Relaxed structures: InAs/AlAs0.0625Sb0.9375 on GaSb(110)

Each layer is strained to the substrate's lattice, and an alloy is one quasirandom cell.

A superlattice of the two layers (Al32As34In32Sb30), relaxed in r2SCAN:
128
Lattice="8.6394 0 0 0 12.218 0 0 0 34.5691" pbc="T T T"
As 2.162 4.493 1.04
As 6.477 4.493 1.04
As 2.164 10.589 1.032
As 6.476 10.589 1.032
In 0 6.016 1.093
In 4.32 6.031 1.071
In 0 12.114 1.052
In 4.32 12.123 1.087
As 0 1.416 3.213
As 4.32 1.42 3.239
In 2.16 2.94 3.188
In 6.48 2.94 3.188
As 0 7.531 3.243
As 4.32 7.531 3.236
In 2.16 9.05 3.19
In 6.48 9.05 3.19
As 2.159 4.47 5.345
As 6.48 4.47 5.345
As 2.159 10.584 5.345
As 6.48 10.584 5.345
In 0 5.995 5.386
In 4.32 5.995 5.382
In 0 12.11 5.374
In 4.32 12.106 5.385
As 0 1.417 7.531
As 4.32 1.421 7.53
In 2.159 2.942 7.5
In 6.481 2.942 7.5
As 0 7.53 7.53
As 4.32 7.529 7.531
In 2.159 9.054 7.499
In 6.48 9.054 7.499
As 2.159 4.472 9.653
As 6.48 4.472 9.653
In 0 5.996 9.679
In 4.32 5.996 9.685
As 2.159 10.585 9.653
As 6.48 10.585 9.653
In 0 12.11 9.695
In 4.32 12.108 9.681
As 4.32 1.416 11.834
In 2.159 2.938 11.799
In 6.481 2.938 11.799
As 0 7.528 11.829
As 4.32 7.529 11.839
In 2.159 9.051 11.797
In 6.481 9.051 11.797
As 0 1.411 11.864
As 2.163 4.481 13.938
As 6.476 4.481 13.938
As 2.162 10.578 13.949
As 6.477 10.578 13.949
In 0 5.995 13.981
In 4.32 6.01 14.005
In 0 12.096 14.034
In 4.32 12.101 13.988
As 4.32 1.433 16.131
In 2.156 2.957 16.081
In 6.483 2.957 16.081
As 0 7.539 16.134
In 2.154 9.075 16.112
In 6.486 9.075 16.112
As 0 1.43 16.196
As 4.32 7.535 16.179
Al 4.32 0.119 18.198
Al 0 6.214 18.19
Al 4.32 6.178 18.231
Al 0 0.206 18.337
Sb 2.14 4.655 18.316
Sb 6.5 4.655 18.316
Sb 2.14 10.837 18.315
Sb 6.5 10.837 18.315
As 0 1.629 20.421
Sb 4.32 1.636 20.394
Sb 0 7.736 20.388
Sb 4.32 7.733 20.4
Al 2.052 3.072 20.456
Al 6.587 3.072 20.456
Al 2.161 9.275 20.454
Al 6.478 9.275 20.454
Al 0 0.195 22.486
Al 4.32 0.111 22.573
Sb 2.143 4.656 22.601
Sb 6.496 4.656 22.601
Al 0 6.218 22.576
Al 4.32 6.192 22.569
Sb 2.138 10.824 22.607
Sb 6.501 10.824 22.607
Sb 0 1.62 24.766
Sb 4.32 1.629 24.762
Al 2.153 3.163 24.795
Al 6.486 3.163 24.795
Sb 0 7.739 24.761
Sb 4.32 7.739 24.762
Al 2.145 9.299 24.796
Al 6.495 9.299 24.796
Al 4.32 0.109 26.945
Al 0 6.216 26.94
Al 0 0.195 27.04
Sb 2.143 4.656 26.991
Sb 6.496 4.656 26.991
Al 4.32 6.192 26.951
Sb 2.139 10.822 26.988
Sb 6.501 10.822 26.988
As 0 1.635 29.093
Sb 4.32 1.64 29.112
Al 2.053 3.075 29.147
Al 6.586 3.075 29.147
Sb 0 7.74 29.116
Sb 4.32 7.738 29.108
Al 2.16 9.279 29.155
Al 6.479 9.279 29.155
Al 0 0.206 31.145
Al 4.32 6.171 31.249
Al 4.32 0.112 31.277
Sb 2.14 4.641 31.318
Sb 6.5 4.641 31.318
Al 0 6.211 31.285
Sb 2.134 10.828 31.319
Sb 6.506 10.828 31.319
Sb 0 1.635 33.4
Sb 4.32 1.64 33.449
Sb 0 7.746 33.446
Sb 4.32 7.746 33.401
Al 2.156 3.171 33.549
Al 6.484 3.171 33.549
Al 2.153 9.292 33.521
Al 6.487 9.292 33.521
